Relaxed surfaces of Tl2Si2O5 (Fm-3)

Miller indices refer to the conventional cell with roughly a = 14.3 Å. A slab's termination, or an adsorbate's site, needn't be the most stable one. Unless it was free, the lattice is the bulk crystal's, which may come from another functional.

A (100) slab (40 O, 16 Si and 16 Tl atoms), relaxed in r2SCAN:
72
Lattice="10.165 0 0 0 10.165 0 0 0 26.5477" pbc="T T F"
Tl 5.083 1.859 7.339
Tl 1.859 5.083 7.339
Tl 8.306 5.082 7.339
Tl 5.082 8.306 7.339
O 6.586 0.006 7.351
O 10.159 3.579 7.351
O 0.006 6.586 7.351
O 3.579 10.159 7.351
O 1.236 1.236 7.664
O 8.929 8.929 7.664
O 8.761 1.404 7.978
O 1.404 8.761 7.978
Si 2.195 0.012 8.151
Si 0.012 2.195 8.151
Si 10.153 7.97 8.151
Si 7.97 10.153 8.151
O 2.511 0.235 9.739
O 0.235 2.511 9.739
O 9.93 7.654 9.739
O 7.654 9.93 9.739
Si 2.18 -0.001 11.306
Si 7.985 0.001 11.306
Si -0.001 2.18 11.306
Si 0.001 7.985 11.306
O 8.724 1.441 11.49
O 1.441 8.724 11.49
O 1.177 1.177 11.819
O 8.988 8.988 11.819
Tl 5.089 1.941 11.884
Tl 1.941 5.089 11.884
Tl 8.224 5.076 11.884
Tl 5.076 8.224 11.884
O 3.52 0.014 12.184
O 0.014 3.52 12.184
O 10.151 6.645 12.184
O 6.645 10.151 12.184
O 5.069 1.563 14.364
O 1.563 5.069 14.364
O 8.602 5.096 14.364
O 5.096 8.602 14.364
Tl 7.023 0.007 14.663
Tl 10.158 3.142 14.663
O 3.906 3.906 14.729
O 6.259 6.259 14.729
Tl 0.007 7.023 14.663
Tl 3.142 10.158 14.663
O 6.523 3.642 15.057
O 3.642 6.523 15.057
Si 5.083 2.903 15.242
Si 2.903 5.083 15.242
Si 7.262 5.082 15.242
Si 5.082 7.262 15.242
O 4.847 2.571 16.809
O 2.571 4.847 16.809
O 7.594 5.318 16.809
O 5.318 7.594 16.809
Si 5.071 2.887 18.397
Si 2.887 5.071 18.397
Si 7.277 5.094 18.397
Si 5.094 7.277 18.397
O 6.487 3.678 18.569
O 3.678 6.487 18.569
O 3.847 3.847 18.884
O 6.318 6.318 18.884
Tl 3.224 -0.001 19.208
Tl 6.941 0.001 19.208
O 5.088 1.504 19.197
Tl -0.001 3.224 19.208
O 1.504 5.088 19.197
O 8.661 5.077 19.197
Tl 0.001 6.941 19.208
O 5.077 8.661 19.197
